Relaxed structures: amorphous SiO2/HfO2 with an oxide layer of 50% Ba and 50% Sn

Each slab has the added oxide between SiO2 below and HfO2 above. Learned potentials melted, quenched and relaxed it. DFT then relaxed only its middle, for up to 12 steps.

A slab (Ba4Hf24O108Si24Sn4), relaxed in r2SCAN:
164
Lattice="10.5 0 0 0 10.5 0 0 0 29" pbc="T T F"
O 8.038 7.598 5.065
O 9.515 9.741 5.088
O 1.297 8.131 5.15
O 1.598 0.231 5.315
O 1.614 5.299 5.268
O 8.597 4.931 5.45
O 6.602 9.758 5.544
O 2.584 2.646 5.564
Si 0.568 9.525 5.648
Si 8.099 9.102 5.695
O 4.185 0.449 6.026
Si 8.619 6.443 6.029
Si 1.216 6.733 5.991
Si 2.69 1.112 6.147
O 0.085 3.268 6.062
Si 1.607 3.85 6.072
O 10.165 6.702 6.43
Si 9.147 3.828 6.526
O 7.977 2.748 6.692
Si 5.559 10.349 6.683
O 2.138 6.81 7.326
O 8.351 9.051 7.306
O 0.426 9.484 7.274
O 6.371 1.012 7.431
O 7.773 6.522 7.401
O 2.039 4.202 7.591
O 2.243 1.185 7.717
O 9.152 0.88 7.892
Si 7.746 1.691 7.887
O 5.19 9.317 7.915
O 9.245 4.48 8.034
Si 9.56 9.828 8.062
Si 2.451 5.575 8.339
Si 8.066 5.465 8.582
O 4.051 5.562 8.584
O 6.657 4.666 8.661
Si 2.768 1.049 9.246
O 4.306 0.619 9.37
O 7.53 2.269 9.382
Si 5.253 4.911 9.401
Si 5.177 9.743 9.464
O 9.657 9.451 9.614
O 1.669 5.66 9.813
O 5.045 3.4 9.931
O 8.354 6.19 9.944
O 1.912 10.396 10.03
O 2.597 2.394 10.127
O 6.582 9.936 10.225
O 4.354 8.639 10.338
Si 6.439 2.728 10.48
O 5.512 5.922 10.609
Si 9.421 9.402 11.208
O 5.896 1.474 11.339
Si 1.187 5.421 11.38
Si 8.71 6.401 11.493
Si 1.749 10.27 11.63
Si 2.564 2.609 11.748
O 7.027 3.588 11.718
O 10.045 5.466 11.667
O 9.038 7.938 11.653
O 8.372 10.471 11.804
Si 6.713 0.13 11.862
O 1.619 3.925 11.886
Si 4.382 8.729 11.954
O 0.322 9.659 11.986
Si 5.796 6.064 12.161
O 1.705 1.277 12.287
O 7.388 6.204 12.431
O 1.816 6.518 12.403
O 2.953 9.434 12.361
O 5.547 9.672 12.529
O 4.777 7.29 12.588
O 3.866 2.592 12.676
O 5.087 4.972 13.136
Hf 5.854 2.815 13.306
O 6.88 1.009 13.435
Ba 9.77 2.469 13.653
Sn 0.909 6.826 14.184
O 9.599 7.353 14.486
O 6.976 3.768 14.647
O 0.467 4.821 14.552
Sn 4.219 5.906 14.714
Ba 3.162 0.501 14.864
O 1.622 8.599 14.96
O 1.436 2.252 15.127
O 4.277 7.902 15.096
O 7.114 9.098 15.192
O 8.857 0.993 15.422
O 5.401 1.95 15.367
Hf 7 0.53 15.483
O 3.813 4.058 15.5
O 2.404 6.14 15.537
Hf 1.685 3.946 15.935
Ba 8.693 5.486 15.959
O 5.765 5.86 15.998
Ba 9.822 9.282 16.228
Hf 5.718 3.726 16.346
Hf 5.867 8.089 16.401
Sn 2.68 8.06 16.639
O 5.441 10.172 16.835
O 0.034 3.987 17.143
O 2.314 9.98 17.23
O 7.476 3.55 17.315
O 7.425 7.388 17.424
O 1.003 7.299 17.503
O 4.328 8.067 17.824
O 7.607 0.113 17.977
O 2.339 3.466 18.02
O 5.123 3.452 18.393
O 0.026 0.226 18.522
Hf 5.677 10.371 18.771
O 9.27 5.838 18.935
Hf 0.351 3.564 18.98
O 3.899 0.948 19.103
Hf 1.916 10.481 19.072
Sn 7.333 3.392 19.248
Hf 0.354 7.073 19.304
Hf 7.714 7.07 19.323
Hf 8.839 0.191 19.45
O 9.16 2.402 19.377
Hf 3.538 2.897 19.419
O 9.242 8.49 19.453
O 6.594 1.573 19.835
O 6.764 5.236 19.847
O 6.484 8.828 19.811
O 1.508 1.942 19.851
O 1.156 5.228 19.861
O 1.469 8.735 19.887
O 2.719 0.006 21.488
O 7.969 0.006 21.493
O 2.716 3.506 21.491
O 7.968 3.505 21.494
O 2.719 7.006 21.487
O 7.97 7.005 21.493
O 0.19 0.006 21.681
O 5.441 0.006 21.685
O 0.189 3.506 21.685
O 5.439 3.504 21.684
O 0.19 7.006 21.684
O 5.443 7.005 21.684
Hf 1.304 1.757 21.972
Hf 6.556 1.756 21.977
Hf 1.304 5.257 21.971
Hf 6.555 5.254 21.975
Hf 1.306 8.756 21.97
Hf 6.557 8.755 21.974
Hf 3.969 0.004 23.074
Hf 9.221 0.004 23.076
Hf 3.968 3.503 23.075
Hf 9.219 3.505 23.079
Hf 3.969 7.004 23.072
Hf 9.22 7.005 23.077
O 2.673 1.757 23.447
O 2.672 5.26 23.446
O 2.674 8.759 23.444
O 7.924 8.758 23.45
O 5.115 1.755 23.502
O 7.925 1.758 23.452
O 10.367 1.754 23.498
O 5.114 5.253 23.497
O 7.923 5.257 23.451
O 10.366 5.256 23.5
O 5.115 8.754 23.497
O 10.367 8.756 23.497

A slab (Ba4Hf24O108Si24Sn4), relaxed in r2SCAN:
164
Lattice="10.5 0 0 0 10.5 0 0 0 30" pbc="T T F"
O 3.55 8.438 5.424
O 6.117 7.909 5.486
O 0.806 8.001 5.619
O 8.722 7.001 5.657
O 2.307 5.9 5.866
Si 2.321 7.546 6.046
O 5.354 0.035 6.084
O 6.654 5.325 6.127
Si 4.986 8.916 6.111
Si 7.18 6.887 6.217
O 6.625 2.439 6.488
Si 10.06 7.42 6.523
Si 6.469 0.862 7.008
O 7.717 10.283 6.952
O 0.992 3.598 7.059
Si 6.401 3.985 7.069
Si 1.484 5.181 7.114
O 0.138 6.085 7.284
O 4.889 4.062 7.639
O 9.618 8.591 7.575
O 7.299 7.582 7.702
O 2.421 7.739 7.661
O 4.834 8.659 7.717
Si 8.091 9.01 7.94
O 7.447 4.266 8.268
O 2.571 5.163 8.34
Si 1.266 2.675 8.394
O 0.709 1.144 8.507
Si 3.432 8.661 8.512
O 2.777 10.134 8.504
O 6.251 1.048 8.633
O 2.889 2.609 8.585
Si 3.678 4.028 8.706
O 7.405 9.308 9.37
Si 1.611 0.252 9.548
O 0.674 3.564 9.61
Si 7.014 0.309 9.886
O 3.835 7.96 9.895
Ba 7.389 5.775 10.035
O 4.297 4.254 10.156
O 10.329 6.133 10.446
O 0.421 9.972 10.373
O 8.506 0.61 10.516
Si 10.495 4.486 10.749
O 2.414 0.888 10.834
O 9.038 3.94 11.036
O 5.934 0.368 11.093
O 9.193 8.365 11.178
Si 9.501 9.967 11.186
Si 4.138 7.633 11.426
Si 4.424 4.634 11.736
O 3.771 6.144 11.83
Si 10.038 7.068 11.778
O 5.721 7.876 11.842
O 1.021 4.586 12.007
O 5.962 4.571 12.104
O 3.305 8.72 12.251
Si 2.147 0.956 12.451
O 0.897 7.646 12.51
O 3.442 3.705 12.619
O 9.305 10.378 12.795
Sn 5.349 0.587 12.896
O 1.286 2.224 12.884
O 9.215 6.275 12.874
Si 1.871 3.752 13.113
O 1.394 10.162 13.052
Ba 8.125 3.951 13.247
Si 1.973 8.655 13.188
O 3.55 1.025 13.288
Si 6.152 8.091 13.402
O 7.688 8.506 13.561
O 5.376 9.423 13.976
O 6.415 1.748 14.054
Si 8.736 9.605 14.098
O 5.786 6.765 14.253
O 1.652 4.29 14.567
O 2.35 8.241 14.671
Ba 0.468 6.368 15.105
O 9.755 8.9 15.125
O 8.015 0.068 15.237
Si 7.105 1.406 15.507
O 8.178 2.594 15.748
O 8.404 5.616 15.702
Sn 6.558 6.268 15.973
Ba 3.84 9.53 16.195
O 6.063 1.105 16.697
O 6.319 4.548 16.938
O 6.063 7.878 16.916
Sn 8.412 4.077 17.025
Sn 9.551 9.51 17.047
O 0.543 8.135 17.255
O 0.32 0.489 17.355
O 10.269 4.33 17.592
O 8.192 0.381 18.442
O 8.435 8.505 18.443
O 7.681 3.023 18.673
O 2.41 6.159 18.743
Hf 6.281 1.091 18.758
O 5.002 2.783 18.753
O 7.662 5.942 18.761
O 5.107 6.205 18.831
O 2.646 9.71 18.767
O 5.527 9.702 18.825
Hf 6.401 7.83 18.937
O 2 2.711 18.958
Hf 1.317 7.952 19.014
Hf 1.162 0.787 19.11
Hf 6.086 4.469 19.121
Hf 1.043 4.62 19.12
O 0.05 6.537 19.674
O 0.156 9.441 19.789
Hf 8.755 9.848 20.138
O 10.074 1.291 20.222
Hf 3.61 2.689 20.335
O 4.848 1.014 20.426
Hf 8.728 2.68 20.43
O 9.963 4.248 20.351
Hf 8.802 6.069 20.388
Hf 3.718 6.238 20.385
Hf 3.92 9.716 20.398
O 4.965 7.948 20.547
O 4.733 4.442 20.644
O 7.752 7.965 20.741
O 2.377 0.898 20.845
O 7.47 0.991 20.773
O 2.248 4.521 20.834
O 2.423 7.947 20.831
O 7.436 4.446 20.852
O 3.462 2.72 22.488
O 8.711 2.717 22.486
O 3.463 6.208 22.486
O 8.711 6.214 22.486
O 3.465 9.709 22.482
O 8.718 9.711 22.486
O 0.932 2.712 22.677
O 6.183 2.714 22.68
O 0.933 6.211 22.677
O 6.184 6.212 22.683
O 0.938 9.712 22.684
O 6.188 9.71 22.675
Hf 2.049 0.964 22.967
Hf 7.301 0.964 22.962
Hf 2.053 4.463 22.969
Hf 7.301 4.463 22.969
Hf 2.052 7.961 22.964
Hf 7.304 7.961 22.968
Hf 4.714 2.712 24.073
Hf 9.963 2.712 24.071
Hf 4.715 6.21 24.074
Hf 9.966 6.211 24.072
Hf 4.717 9.71 24.066
Hf 9.965 9.711 24.073
O 3.418 0.965 24.438
O 8.665 0.966 24.439
O 3.419 4.469 24.447
O 8.67 4.469 24.444
O 3.421 7.962 24.437
O 8.672 7.964 24.443
O 0.608 0.964 24.496
O 5.859 0.959 24.488
O 0.613 4.46 24.494
O 5.863 4.459 24.498
O 0.614 7.96 24.494
O 5.864 7.964 24.495

A slab (Ba4Hf24O108Si24Sn4), relaxed in r2SCAN:
164
Lattice="10.5 0 0 0 10.5 0 0 0 30" pbc="T T F"
O 10.174 3.996 5.44
O 0.719 6.55 5.508
O 10.313 9.225 5.601
O 7.575 3.194 5.742
O 9.475 1.37 5.832
O 2.319 4.42 5.819
O 6.128 1.006 5.918
Si 9.132 2.937 6.149
O 4.923 3.544 6.093
Si 0.816 5 6.072
Si 0.765 8.012 6.212
O 2.261 8.677 6.272
Si 6.217 2.586 6.419
O 4.152 6.164 6.361
Si 10.264 0.127 6.485
O 5.412 8.695 6.495
Si 3.755 4.588 6.591
O 3.888 0.28 6.671
O 1.303 0.606 6.701
Si 5.433 10.312 6.812
Si 2.505 10.096 7.074
Si 4.936 7.294 7.237
O 0.504 5.069 7.67
O 6.242 6.45 7.684
O 9.269 3.171 7.753
O 0.287 7.834 7.756
O 9.679 10.195 7.948
O 6.409 2.52 8.044
O 8.171 8.088 8.106
O 3.454 4.271 8.155
O 6.099 10.469 8.295
Si 9.75 4.507 8.538
O 4.032 7.667 8.541
Si 9.619 8.668 8.506
O 8.523 5.543 8.664
Si 7.463 6.754 8.677
O 2.544 9.824 8.666
Si 6.594 1.3 9.106
O 8.238 1.28 9.429
O 3.518 1.787 9.366
Si 3.458 3.45 9.587
Si 2.464 0.568 9.758
O 1.033 1.38 9.921
O 10.053 3.859 9.985
O 6.449 7.121 9.987
Si 4.919 7.824 9.979
O 9.839 8.544 10.102
O 2.023 3.784 10.231
Si 0.742 2.893 10.529
O 5.104 9.381 10.513
O 6.292 1.373 10.723
O 4.474 3.917 10.758
Si 7.938 1.063 10.996
O 2.672 10.187 11.116
O 3.846 7.542 11.209
O 8.094 10.02 11.405
Si 9.247 8.877 11.569
Si 3.89 9.174 11.645
O 0.449 2.645 12.093
O 8.462 1.945 12.207
Si 4.292 3.525 12.409
O 8.576 7.663 12.408
O 3.669 2.055 12.559
O 10.345 9.394 12.675
Si 9.597 2.856 13.024
O 5.741 3.596 13.098
O 9.083 4.304 13.237
O 3.293 4.632 13.178
O 4.08 9.539 13.163
Ba 5.915 0.903 13.417
Ba 1.821 0.614 13.548
Ba 7.111 5.681 13.461
Sn 9.26 8.494 14.211
O 10.011 2.005 14.361
Si 2.61 4.609 14.649
O 7.586 9.555 14.606
O 1.319 5.58 14.86
O 2.088 3.094 14.995
O 9.092 6.796 15.196
O 3.75 5.13 15.736
O 9.996 9.547 15.713
O 6.816 1.4 15.939
Sn 0.391 2.696 16.049
O 9.193 4.104 16.197
Hf 0.012 5.924 16.283
Hf 8.24 10.258 16.355
O 5.566 6.993 16.591
Sn 7.733 2.941 16.77
Si 4.872 5.559 16.784
O 9.255 1.45 16.935
O 5.987 4.325 16.898
O 1.376 1.24 17.008
O 0.878 7.411 17.215
O 0.968 4.26 17.323
Ba 4.63 0.849 17.395
O 6.971 9.354 17.627
O 4.343 5.72 18.418
Hf 5.992 7.873 18.418
Hf 0.276 0.887 18.636
O 7.048 2.649 18.598
O 4.384 9.104 18.622
O 9.528 9.634 18.624
O 4.322 2.88 18.741
O 6.943 5.98 18.826
O 9.871 6.015 18.831
O 9.62 2.711 18.909
Hf 0.425 8.058 18.984
Hf 5.876 4.227 19.125
Sn 0.439 4.178 19.253
O 1.564 9.867 19.265
O 1.485 2.225 19.607
O 2.074 7.521 20.03
O 7.272 8.01 20.11
O 2.104 4.601 20.217
Hf 3.289 9.372 20.243
Hf 3.232 2.669 20.331
Hf 3.423 6.092 20.311
Hf 8.376 6.101 20.285
O 7.192 0.738 20.401
Hf 8.272 2.435 20.383
Hf 8.36 9.677 20.37
O 3.97 0.765 20.636
O 7.277 4.242 20.61
O 9.772 0.802 20.762
O 4.591 4.371 20.817
O 4.556 7.741 20.809
O 9.757 7.84 20.759
O 9.769 4.394 20.871
O 3.347 2.57 22.446
O 3.339 6.056 22.449
O 3.346 9.56 22.448
O 8.598 9.56 22.449
O 8.598 2.572 22.451
O 8.588 6.056 22.451
O 0.621 2.562 22.641
O 5.872 2.565 22.644
O 0.615 6.058 22.645
O 0.622 9.557 22.638
O 5.868 9.561 22.645
O 5.864 6.064 22.65
Hf 4.757 0.815 22.933
Hf 10.008 0.809 22.931
Hf 4.751 4.313 22.936
Hf 9.998 4.309 22.937
Hf 4.751 7.812 22.936
Hf 10.003 7.808 22.934
Hf 2.089 2.561 24.029
Hf 7.34 2.564 24.034
Hf 2.084 6.057 24.033
Hf 7.335 6.062 24.037
Hf 2.088 9.557 24.029
Hf 7.338 9.562 24.031
O 3.379 0.813 24.397
O 8.631 0.814 24.398
O 3.375 4.311 24.407
O 8.625 4.313 24.412
O 3.376 7.809 24.404
O 8.628 7.81 24.402
O 0.94 0.807 24.456
O 6.191 0.813 24.459
O 0.934 4.308 24.463
O 6.184 4.313 24.465
O 0.937 7.81 24.461
O 6.187 7.816 24.466

A slab (Ba4Hf24O108Si24Sn4), relaxed in r2SCAN:
164
Lattice="10.5 0 0 0 10.5 0 0 0 30" pbc="T T F"
O 3.506 0.895 5.48
O 6.03 0.002 5.607
O 0.724 1.404 5.63
O 8.492 1.073 5.708
O 3.828 8.836 5.919
Si 4.524 10.298 6.143
Si 2.151 1.126 6.363
Si 9.848 1.529 6.487
O 7.426 4.479 6.536
O 1.508 7.546 6.48
Si 7.138 0.727 6.553
O 4.62 3.964 6.592
O 1.972 4.996 6.689
O 9.909 5.659 6.77
O 9.697 3.078 6.894
Si 2.565 8.672 6.963
O 6.497 2.115 7.123
O 1.912 10.171 7.085
Si 6.124 3.7 7.195
Si 8.919 4.444 7.242
Si 0.924 6.165 7.154
O 2.488 2.455 7.259
Si 3.104 3.962 7.259
O 7.571 10.186 7.736
O 4.598 0.019 7.781
O 9.974 0.565 7.801
O 3.237 8.404 8.438
Si 8.942 10.105 8.619
O 6.092 4.233 8.738
O 3.309 4.565 8.725
O 0.801 6.593 8.723
O 8.658 4.427 8.861
O 9.435 8.549 8.853
Si 4.135 9.627 9.066
O 7.084 6.647 9.361
Si 4.707 4.667 9.575
O 5.4 8.732 9.592
Si 10.319 7.42 9.719
Si 8.09 5.5 9.946
O 8.59 0.216 10.066
O 3.675 0.155 10.203
Si 5.906 7.353 10.232
O 4.796 6.135 10.266
O 9.338 6.373 10.423
O 4.585 3.516 10.686
O 0.697 7.818 11.041
O 6.117 0.68 11.122
Si 7.728 0.804 11.288
O 7.478 4.821 11.285
O 8.118 2.362 11.455
Si 4.587 0.284 11.579
O 6.497 7.753 11.677
Si 4.577 3.128 12.22
Si 7.577 3.595 12.342
O 4.012 1.624 12.408
Si 0.972 7.043 12.467
O 4.373 9.519 12.453
O 8.218 0.043 12.622
O 2.6 6.958 12.611
O 0.284 5.571 12.797
O 6.047 3.253 12.883
O 3.659 4.101 13.119
Si 6.471 7.904 13.28
O 0.486 8.031 13.669
O 8.272 3.826 13.764
O 7.887 7.28 13.795
Sn 3.662 5.903 13.888
O 5.195 7.138 13.903
O 6.459 9.352 14.082
Si 7.696 10.414 14.157
Si 0.359 4.781 14.264
Ba 2.844 9.255 14.286
O 0.469 3.21 14.43
O 1.855 5.334 14.8
O 7.407 1.323 14.864
Hf 9.405 7.734 14.895
O 8.926 9.7 14.968
Ba 3.001 2.718 15.304
O 9.918 5.639 15.336
Sn 7.102 3.302 15.384
O 4.044 5.852 15.847
O 7.009 5.253 15.911
Ba 10.033 1.304 16.062
O 1.934 0.405 16.192
O 4.374 9.978 16.308
O 5.436 2.858 16.402
O 1.577 7.739 16.739
Sn 2.275 5.908 16.778
O 8.801 7.531 16.786
Ba 5.761 7.71 16.837
O 8.483 3.241 16.873
Sn 8.636 5.431 17.037
Si 3.19 0.085 17.162
O 1.84 4.064 17.375
O 3.428 1.578 17.905
Hf 5.37 2.528 18.411
O 7.095 1.422 18.496
O 7.436 6.418 18.495
O 3.183 6.597 18.501
O 2.977 9.63 18.493
O 9.661 4.585 18.574
O 0.03 1.909 18.74
O 10.47 6.884 18.743
O 7.133 9.205 18.662
O 10.429 9.467 18.719
Hf 1.581 8.048 18.939
Hf 1.931 2.804 18.998
Hf 8.762 8.083 19.007
Hf 8.589 2.781 19.061
O 6.7 3.856 19.167
O 3.849 3.721 19.355
O 5.103 1.238 20.044
Hf 6.938 0.019 20.121
Hf -0.001 0.276 20.246
Hf 3.372 5.499 20.22
O 1.932 1.269 20.34
Hf 7.094 5.498 20.263
Hf 10.395 5.534 20.29
Hf 3.562 10.453 20.334
O 8.696 1.276 20.445
O 1.54 4.069 20.533
O 5.222 6.025 20.52
O 1.676 6.643 20.537
O 8.74 6.697 20.631
O 1.715 9.255 20.709
O 8.74 9.308 20.712
O 8.737 4.028 20.772
O 5.188 9.296 20.761
O 3.44 5.145 22.375
O 6.944 5.144 22.371
O 10.454 5.145 22.375
O 3.448 10.394 22.383
O 6.952 10.395 22.385
O 10.453 10.396 22.379
O 3.451 2.618 22.576
O 6.956 2.619 22.573
O 10.454 2.618 22.578
O 3.447 7.869 22.577
O 6.949 7.869 22.568
O 10.448 7.87 22.571
Hf 1.702 3.736 22.864
Hf 5.201 3.735 22.857
Hf 8.705 3.733 22.86
Hf 1.697 8.986 22.864
Hf 5.199 8.986 22.867
Hf 8.7 8.986 22.863
Hf 3.453 1.149 23.967
Hf 10.454 1.147 23.967
Hf 6.954 1.151 23.967
Hf 3.445 6.396 23.961
Hf 6.947 6.399 23.956
Hf 10.447 6.4 23.96
O 1.698 5.106 24.337
O 5.195 5.105 24.326
O 8.698 5.108 24.327
O 1.7 10.355 24.339
O 5.202 10.356 24.34
O 8.707 10.356 24.337
O 1.704 2.298 24.394
O 5.205 2.298 24.387
O 8.703 2.299 24.394
O 1.694 7.549 24.39
O 5.199 7.546 24.389
O 8.695 7.548 24.388

A slab (Ba4Hf24O108Si24Sn4), relaxed in r2SCAN:
164
Lattice="10.5 0 0 0 10.5 0 0 0 29" pbc="T T F"
O 4.682 3.587 5.087
O 3.889 1.062 5.171
O 7.399 4.626 5.199
O 5.248 6.187 5.164
O 4.439 8.883 5.261
O 2.062 2.992 5.523
O 0.279 1.008 5.603
Si 5.783 4.693 5.582
Si 3.622 2.554 5.81
O 9.86 3.636 5.775
O 9.553 6.292 5.933
O 8.658 9.953 5.859
Si 5.192 7.603 5.959
Si 4.602 10.347 5.968
O 6.201 0.14 6.136
Si 0.587 2.57 6.095
Si 8.778 4.847 6.099
O 6.732 8.081 6.236
O 0.325 8.695 6.37
Si 10.162 10.208 6.401
Si 7.301 9.563 6.638
Si 10.303 7.266 7.024
O 5.727 4.439 7.174
O 4.367 7.405 7.329
O 3.867 2.398 7.429
O 4.069 10.345 7.513
O 8.222 4.952 7.646
O 1.017 6.368 7.64
O 0.714 2.523 7.711
O 10.142 0.188 7.955
O 7.586 9.566 8.241
Si 6.739 4.906 8.332
O 9.318 7.638 8.268
Si 4.22 1.172 8.455
Si 10.347 1.604 8.722
Si 4.479 6.776 8.802
O 3.294 5.743 8.986
O 5.984 6.151 9.018
Si 1.666 5.746 9.053
O 9.042 2.394 9.24
Si 8.615 8.755 9.255
O 6.77 3.635 9.381
O 5.216 0.392 9.511
O 1.456 4.165 9.494
O 3.398 2.063 9.667
O 4.451 8.089 9.787
O 0.941 1.521 9.909
O 9.671 9.547 10.099
Si 1.989 2.753 10.156
O 1.21 6.703 10.244
Si 7.867 2.816 10.29
O 7.722 7.989 10.433
Si 4.715 9.569 10.445
O 7.389 1.545 11.137
O 3.471 10.136 11.239
O 8.191 3.989 11.453
Sn 10.21 6.402 11.616
O 5.91 9.46 11.559
Ba 1.06 9.783 11.601
O 2.15 2.941 11.759
Si 7.256 8.622 11.866
O 10.088 1.439 12.133
Ba 4.682 1.81 12.173
O 5.855 4.92 12.562
O 8.33 9.566 12.621
Si 7.292 4.144 12.823
O 1.113 7.503 12.932
Hf 8.332 1.075 13.024
O 6.929 7.481 13.003
O 0.146 4.386 13.17
Sn 0.796 2.485 13.27
O 7.017 2.676 13.395
Sn 5.366 6.502 13.713
O 2.286 1.382 13.959
O 8.147 4.954 13.98
Si 9.731 4.919 14.431
Si 1.116 7.007 14.453
O 9.763 1.784 14.555
O 4.426 8.022 14.563
O 2.221 5.875 14.702
O 10.069 6.497 14.697
O 7.537 0.409 14.828
O 4.842 1.385 14.884
Si 3.237 1.534 15.297
O 5.31 5.352 15.323
Ba 7.878 8.431 15.45
O 1.264 8.284 15.527
O 3.048 3.082 15.688
O 10.162 4.074 15.673
Hf 6.348 1.166 16.169
O 7.36 2.889 16.195
O 3.123 0.26 16.287
Hf 3.155 4.993 16.342
Hf 3.433 8.691 16.289
Hf 9.66 2.346 16.529
Sn 6.603 4.609 16.679
O 7.768 6.114 16.875
O 3.145 6.89 17.009
O 9.685 9.438 17.005
Si 0.498 8.511 17.055
O 0.815 1.53 17.176
O 6.791 10.086 17.327
O 1.724 4.62 17.579
O 4.856 4.465 17.654
O 0.109 7.078 17.694
O 4.636 8.769 17.819
O 1.717 9.243 17.841
O 9.127 4.019 17.903
O 8.665 1.434 18.22
O 5.303 1.672 18.195
Hf 9.034 6.139 18.514
Hf 8.61 9.824 18.836
Hf 1.538 0.7 18.853
O 8.25 7.88 18.903
Hf 5.26 10.278 18.91
O 2.892 2.361 19.142
Hf 4.681 3.348 19.334
O 6.819 3.435 19.261
Hf 1.566 3.927 19.371
Hf 8.941 2.991 19.507
Ba 2.878 7.554 19.495
O 0.334 2.292 19.652
O 7.328 5.086 19.729
O 10.414 10.234 19.736
O 3.38 10.348 19.765
O 3.374 4.874 19.883
O 10.298 5.009 19.872
O 6.959 10.422 19.91
O 1.648 3.713 21.499
O 5.147 3.713 21.498
O 8.642 3.715 21.501
O 1.658 8.963 21.495
O 5.159 8.963 21.5
O 8.653 8.965 21.496
O 1.651 0.992 21.689
O 5.152 0.991 21.696
O 8.651 0.995 21.693
O 1.652 6.242 21.693
O 5.154 6.242 21.695
O 8.653 6.242 21.694
Hf 3.402 5.129 21.98
Hf 6.901 5.127 21.983
Hf 10.401 5.129 21.982
Hf 3.401 10.378 21.979
Hf 6.902 10.378 21.982
Hf 10.401 10.38 21.975
Hf 1.648 2.464 23.082
Hf 5.148 2.466 23.084
Hf 8.648 2.465 23.086
Hf 1.655 7.716 23.081
Hf 5.156 7.715 23.085
Hf 8.655 7.715 23.083
O 10.404 9.011 23.448
O 3.396 1.32 23.505
O 6.9 1.318 23.51
O 10.4 1.317 23.506
O 3.397 3.763 23.456
O 6.891 3.76 23.459
O 10.394 3.76 23.456
O 3.403 6.572 23.505
O 6.906 6.568 23.51
O 10.405 6.569 23.509
O 3.406 9.014 23.456
O 6.907 9.011 23.458

A slab (Ba4Hf24O108Si24Sn4), relaxed in r2SCAN:
164
Lattice="10.5 0 0 0 10.5 0 0 0 30" pbc="T T F"
O 6.951 3.549 5.486
O 6.337 0.711 5.556
O 8.089 6.135 5.812
O 4.456 2.57 5.857
O 9.718 8.455 5.869
Si 6.037 2.273 5.997
O 7.079 8.586 6.038
O 1.895 8.942 6.02
O 0.237 0.528 6.163
Si 8.378 7.651 6.404
O 2.039 2.406 6.493
Si 7.242 4.876 6.458
O 3.613 6.975 6.547
Si 0.393 9.435 6.462
O 4.548 9.423 6.527
Si 6.135 9.835 6.477
O 5.799 5.492 6.852
Si 3.227 8.515 6.875
O 9.952 2.892 6.984
Si 0.662 1.818 7.069
Si 3.451 2.865 7.112
O 3.433 4.455 7.394
Si 4.321 5.8 7.418
O 6.229 2.314 7.595
O 8.01 4.345 7.803
O 8.595 7.397 7.991
O 6.647 10.227 7.975
O 0.296 9.447 8.075
Si 8.977 3.139 8.267
O 2.76 8.645 8.449
O 3.767 2.085 8.529
Si 6.831 1.205 8.596
O 0.946 1.65 8.68
O 8.358 1.677 8.698
O 4.397 6.359 8.914
Si 1.286 8.733 9.136
O 0.512 7.299 9.313
Si 9.375 7.409 9.404
O 9.91 3.47 9.587
O 5.74 1.238 9.854
Si 4.248 1.802 10.029
Si 0.721 2.608 10.006
O 8.949 8.771 10.153
O 9.088 6.142 10.367
O 1.288 9.631 10.396
O 1.924 3.601 10.502
Si 4.564 6.681 10.5
O 3.255 0.79 10.944
O 6.096 6.245 10.931
O 4.375 3.09 11.014
O 3.512 5.592 11.221
O 4.188 8.063 11.179
O 7.583 0.362 11.258
O 0.717 1.548 11.281
Si 1.736 0.269 11.388
Si 8.28 9.493 11.442
Si 3.155 4.059 11.485
Si 9.618 6.063 11.905
O 7.149 8.433 12.048
O 10.424 4.657 12.153
O 0.16 7.327 12.226
Si 6.756 6.868 12.287
O 9.393 9.602 12.635
Ba 5.474 10.438 12.633
O 8.184 6.127 12.703
O 1.496 9.886 12.744
Si 0.221 8.817 12.994
O 2.966 3.976 13.125
O 5.787 6.708 13.545
Ba 3.2 7.154 13.495
Sn 10.375 3.573 13.793
O 9.501 1.876 14.111
O 3.704 9.545 14.391
O 0.415 8.376 14.504
O 9.506 5.047 14.741
Si 3.101 3.873 14.821
O 6.8 0.841 15.051
O 4.107 2.644 15.189
O 1.432 3.816 15.169
Ba 6.963 5.539 15.44
O 3.564 5.228 15.624
Hf 8.581 1.411 15.825
Si 3.371 9.347 15.912
Hf 5.492 1.584 16.404
O 3.936 7.855 16.363
Sn 10.395 8.444 16.382
O 9.129 10.055 16.449
Hf 0.013 5.066 16.491
O 1.215 6.767 16.45
O 9.115 6.768 16.619
O 1.815 9.613 16.558
O 7.178 2.802 16.661
O 9.657 3.186 16.65
O 4.122 10.467 16.877
Sn 2.952 6.466 17.423
O 6.598 0.708 18.048
O 4.656 2.447 18.044
O 1.742 4.796 18.115
O 7.147 5.065 18.229
O 7.314 8.33 18.299
O 9.192 1.393 18.377
Hf 8.471 3.335 18.362
O 9.678 5.046 18.358
O 10.013 8.472 18.351
Sn 2.682 10.315 18.435
O 1.805 1.632 18.492
O 4.237 5.462 18.7
Hf 8.383 6.736 18.72
O 2.489 8.22 18.712
Hf 8.246 10.074 18.719
Hf 3.1 3.359 18.893
O 4.185 0.182 19.681
Ba 5.13 8.308 19.663
Hf 5.688 1.426 19.813
Hf 0.206 1.394 19.924
Hf 5.86 4.79 19.857
O 9.784 3.225 20.032
Hf 0.48 4.98 19.986
Hf 0.697 8.299 19.982
O 7.066 3.121 20.059
O 9.761 6.722 20.209
O 9.698 10.155 20.177
O 4.493 3.276 20.338
O 6.957 6.468 20.348
O 1.666 10.169 20.274
O 1.785 3.32 20.424
O 1.775 6.556 20.432
O 6.996 10.357 20.368
O 0.606 1.425 22.038
O 5.854 1.426 22.045
O 0.606 4.926 22.04
O 5.855 4.925 22.046
O 0.607 8.425 22.041
O 5.856 8.424 22.045
O 3.133 1.42 22.24
O 8.381 1.421 22.241
O 3.133 4.921 22.239
O 8.382 4.921 22.24
O 3.134 8.421 22.237
O 8.384 8.42 22.241
Hf 2.021 3.17 22.523
Hf 7.269 3.171 22.529
Hf 2.021 6.67 22.523
Hf 7.27 6.67 22.529
Hf 2.021 10.17 22.524
Hf 7.27 10.169 22.53
Hf 4.606 1.419 23.63
Hf 9.858 1.42 23.624
Hf 4.605 4.92 23.629
Hf 9.857 4.92 23.625
Hf 4.606 8.419 23.628
Hf 9.858 8.418 23.627
O 0.653 3.172 23.995
O 5.902 3.172 24.003
O 0.654 6.673 23.997
O 5.901 6.673 24.003
O 0.653 10.174 23.997
O 5.901 10.172 24.002
O 3.461 3.171 24.051
O 8.713 3.171 24.051
O 3.46 6.67 24.05
O 8.712 6.669 24.054
O 3.461 10.17 24.052
O 8.713 10.17 24.052
